Relaxed point defects in ZnO (Fm-3m)

Each is one defect in a periodic cell, named by the atoms that it adds and removes. Nearby atoms may have rearranged, and its site needn't be the most stable one. Unless it was free, the lattice is the bulk crystal's, which may come from another functional.

One O vacancy (O71Zn72, charge +2), relaxed in r2SCAN:
143
Lattice="-8.5351 -6.4013 6.4013 -8.5351 -6.4013 -6.4013 8.5351 -6.4013 6.4013" pbc="T T T"
O -10.665 -8.517 -4.269
Zn -6.401 -6.527 -4.268
O -6.402 -6.332 -2.204
O -4.328 -4.267 -2.198
O -10.671 -10.668 -2.117
Zn -6.401 -8.552 -2.126
Zn -10.668 -8.531 -2.132
O -8.529 -8.519 -2.149
O -4.273 -8.519 -2.148
Zn -4.266 -6.396 -2.139
Zn -12.798 -12.798 0.004
O -10.666 -12.793 0.008
O -2.134 -12.794 0.007
Zn -0.002 -12.798 0.004
Zn -10.642 -10.669 -0.009
O -8.517 -10.669 -0.01
Zn -6.4 -10.669 -0.01
O -4.283 -10.669 -0.011
Zn -2.159 -10.669 -0.01
O -10.667 -8.544 0.009
Zn -8.529 -8.532 -0.003
O -6.4 -8.512 -0.024
Zn -4.273 -8.532 -0.004
O -2.132 -8.543 0.007
Zn 0 -8.54 0.005
Zn -6.401 -6.409 0.017
O -4.273 -6.388 -0.017
Zn -2.133 -6.404 -0.004
O 0.007 -6.417 0.013
Zn -4.248 -4.268 0.014
O -2.138 -4.268 -0.017
Zn -2.132 -2.131 -0.003
O 0.007 -2.119 0.013
O -14.934 -12.735 0.067
O -12.859 -10.668 0.063
O 0.062 -10.67 0.064
O -10.672 -14.92 2.133
Zn -10.643 -12.812 2.133
O -8.519 -12.812 2.133
Zn -6.401 -12.812 2.133
O -4.284 -12.812 2.132
Zn -2.159 -12.811 2.132
O -12.86 -12.737 2.133
O 0.057 -12.739 2.132
Zn -12.665 -10.668 2.134
O -10.624 -10.669 2.135
Zn -8.512 -10.669 2.133
O -6.401 -10.669 2.133
Zn -4.289 -10.669 2.133
O -2.177 -10.668 2.132
Zn -0.137 -10.669 2.133
O 0.06 -8.6 2.134
Zn -10.642 -8.526 2.134
O -8.517 -8.526 2.134
Zn -6.4 -8.525 2.133
O -4.283 -8.526 2.133
Zn -2.159 -8.525 2.133
Zn 2.134 -8.408 2.134
Zn -8.527 -6.398 2.133
O -6.4 -6.395 2.133
Zn -4.273 -6.398 2.133
O -2.129 -6.418 2.132
Zn -0.018 -6.385 2.132
O 2.135 -6.369 2.134
O -4.247 -4.268 2.133
Zn -2.134 -4.267 2.133
O -0.02 -4.267 2.132
Zn 2.135 -4.267 2.134
O 2.135 -2.164 2.133
Zn -0.019 -2.148 2.133
O 0.057 -10.669 4.203
O 2.133 -8.602 4.201
O -10.663 -17.07 4.284
Zn -10.668 -14.934 4.269
O -8.528 -14.949 4.283
Zn -6.4 -14.928 4.251
O -4.273 -14.95 4.282
O -10.668 -12.795 4.259
Zn -8.529 -12.805 4.27
O -6.401 -12.825 4.29
Zn -4.273 -12.806 4.27
O -2.135 -12.794 4.258
Zn -0.002 -12.798 4.263
Zn -10.643 -10.669 4.278
O -8.519 -10.669 4.277
Zn -6.402 -10.669 4.276
O -4.284 -10.669 4.276
Zn -2.16 -10.669 4.276
O -10.667 -8.544 4.259
Zn -8.528 -8.532 4.27
O -6.4 -8.513 4.29
Zn -4.272 -8.532 4.27
O -2.135 -8.543 4.258
Zn -0.003 -8.539 4.262
Zn 4.271 -8.539 4.263
Zn -6.4 -6.41 4.25
O -4.272 -6.387 4.282
Zn -2.134 -6.404 4.27
O 0.005 -6.416 4.252
Zn 2.134 -6.383 4.276
O 4.262 -6.417 4.253
Zn -4.247 -4.267 4.252
Zn 0.007 -4.267 4.263
O 2.135 -4.267 4.261
Zn 4.262 -4.268 4.264
Zn 2.133 -10.669 4.394
Zn -6.399 -17.07 6.274
Zn -4.264 -14.94 6.404
Zn -6.4 -12.786 6.393
O -4.272 -12.818 6.415
Zn -2.133 -12.806 6.397
O 0.007 -12.789 6.385
Zn -8.528 -10.669 6.404
O -6.4 -10.669 6.407
Zn -4.272 -10.669 6.404
O -2.129 -10.67 6.383
Zn -0.019 -10.669 6.416
O 2.133 -10.668 6.433
Zn -6.4 -8.552 6.392
O -4.271 -8.52 6.415
Zn -2.132 -8.532 6.398
O 0.006 -8.549 6.385
Zn 2.134 -8.525 6.418
O 4.262 -8.549 6.385
Zn 0.007 -6.405 6.397
O 2.134 -6.424 6.378
Zn 4.263 -6.405 6.397
O -6.398 -15.004 6.47
O -4.325 -15.001 8.535
Zn -4.247 -12.787 8.535
O -2.136 -12.82 8.534
O -4.246 -10.669 8.535
Zn -2.132 -10.669 8.534
O -0.019 -10.669 8.535
Zn 2.135 -10.668 8.535
Zn -4.247 -8.551 8.535
Zn 0.007 -8.538 8.534
O 2.134 -8.541 8.535
Zn 4.261 -8.538 8.534
O 2.136 -10.669 10.637
Zn -2.134 -12.806 10.671
O 0.007 -12.788 10.684
Zn -0.018 -10.668 10.653

One Zn vacancy (O72Zn71, charge -2), relaxed in r2SCAN:
143
Lattice="-8.5351 -6.4013 6.4013 -8.5351 -6.4013 -6.4013 8.5351 -6.4013 6.4013" pbc="T T T"
O -10.664 -8.535 -4.266
Zn -8.535 -8.467 -4.335
Zn -6.477 -6.401 -4.336
O -8.536 -6.401 -4.109
O -8.535 -8.557 -2.115
Zn -10.663 -8.525 -2.143
Zn -6.407 -8.525 -2.144
O -4.267 -8.541 -2.14
Zn -8.535 -6.401 -2.1
O -6.381 -6.401 -2.117
Zn -4.279 -6.401 -2.144
O -4.267 -4.261 -2.14
Zn -4.292 -12.802 0.001
Zn -10.673 -10.662 0
O -8.535 -10.682 0
Zn -6.398 -10.662 0
Zn -2.058 -10.738 0.001
O -12.793 -10.648 0
O -4.278 -10.647 0
O 0 -10.509 0
O -10.67 -8.535 0
Zn -8.535 -8.546 0
O -6.4 -8.535 0
Zn -4.256 -8.545 0
O -2.153 -8.52 0
Zn 0.001 -8.501 0
O -8.535 -6.401 0
Zn -6.389 -6.401 0
O -4.267 -6.402 0
Zn -2.146 -6.401 0
O 0 -6.401 0
Zn -4.256 -4.258 0
O -2.154 -4.283 0.001
Zn 0 -4.302 0.001
O 0.001 -2.293 0.001
Zn -2.058 -2.065 0.001
Zn -10.673 -12.803 2.14
O -8.535 -12.802 2.12
Zn -6.398 -12.802 2.141
Zn -2.059 -12.802 2.065
Zn -12.814 -10.678 2.125
O -10.676 -10.669 2.134
Zn -8.535 -10.657 2.145
O -6.395 -10.669 2.134
Zn -4.255 -10.678 2.125
O -2.128 -10.668 2.135
Zn 0.001 -10.735 2.066
O 2.129 -10.668 2.134
O -8.535 -8.557 2.116
Zn -10.663 -8.525 2.144
Zn -6.407 -8.525 2.144
O -4.268 -8.542 2.141
Zn -2.128 -8.545 2.124
Zn 2.128 -8.545 2.124
Zn -8.535 -6.402 2.1
O -6.381 -6.401 2.119
Zn -4.279 -6.401 2.144
O -2.135 -6.402 2.135
Zn 0 -6.402 2.145
O 2.135 -6.401 2.135
O -4.267 -4.261 2.14
Zn -2.128 -4.258 2.125
Zn 2.128 -4.257 2.124
O 2.128 -2.134 2.134
O -12.793 -12.802 2.155
O -4.278 -12.802 2.156
O 0.001 -8.518 2.156
O 0 -4.286 2.157
O -8.534 -6.401 4.109
O -8.535 -14.918 4.245
O -8.535 -10.686 4.246
O -4.257 -6.401 4.247
O 4.259 -6.401 4.247
Zn -10.663 -14.946 4.278
Zn -6.407 -14.946 4.277
O -4.268 -14.943 4.262
O -10.67 -12.802 4.267
Zn -8.535 -12.802 4.257
O -6.4 -12.802 4.268
Zn -4.256 -12.802 4.258
O -2.153 -12.802 4.283
Zn -10.663 -10.659 4.278
Zn -6.407 -10.659 4.278
O -4.267 -10.662 4.261
Zn -2.127 -10.679 4.258
Zn 2.129 -10.679 4.258
O 0.001 -10.646 4.286
O -10.664 -8.535 4.268
Zn -8.535 -8.468 4.336
O -6.407 -8.536 4.267
Zn -4.279 -8.526 4.277
O -2.14 -8.535 4.268
Zn 0.001 -8.546 4.257
O 2.141 -8.535 4.268
Zn 4.28 -8.526 4.277
Zn -6.476 -6.401 4.337
Zn -2.137 -6.401 4.261
O 0.001 -6.402 4.282
Zn 2.138 -6.401 4.262
Zn -4.279 -4.276 4.277
O -2.14 -4.268 4.268
Zn 0 -4.256 4.256
O 2.141 -4.268 4.268
Zn 4.28 -4.276 4.277
Zn -6.477 -17.138 6.401
O -6.381 -14.921 6.401
Zn -4.279 -14.946 6.402
Zn -6.389 -12.802 6.402
O -4.267 -12.802 6.402
Zn -2.146 -12.802 6.401
O -6.381 -10.684 6.402
Zn -4.279 -10.658 6.402
O -2.134 -10.668 6.402
Zn 0 -10.657 6.402
O 2.135 -10.668 6.402
O -4.256 -8.556 6.402
O 4.259 -8.556 6.402
Zn -6.476 -8.465 6.401
Zn -2.137 -8.541 6.402
O 0.001 -8.521 6.402
Zn 2.138 -8.541 6.402
O -6.251 -6.401 6.402
Zn -4.242 -6.402 6.401
O -2.139 -6.401 6.401
Zn 0 -6.401 6.402
O 2.14 -6.401 6.402
O 6.251 -6.401 6.401
O -4.268 -14.943 8.542
Zn -4.255 -12.802 8.546
O -2.154 -12.802 8.519
O -4.267 -10.662 8.542
Zn -2.128 -10.679 8.545
Zn 2.128 -10.678 8.545
O 0 -10.647 8.517
Zn -4.28 -8.526 8.526
O -2.14 -8.535 8.535
Zn 0 -8.546 8.547
O 2.141 -8.534 8.535
Zn 4.28 -8.526 8.527
Zn -2.057 -12.802 10.738
O -2.128 -10.668 10.669
Zn 0.001 -10.737 10.737
O 2.129 -10.668 10.668
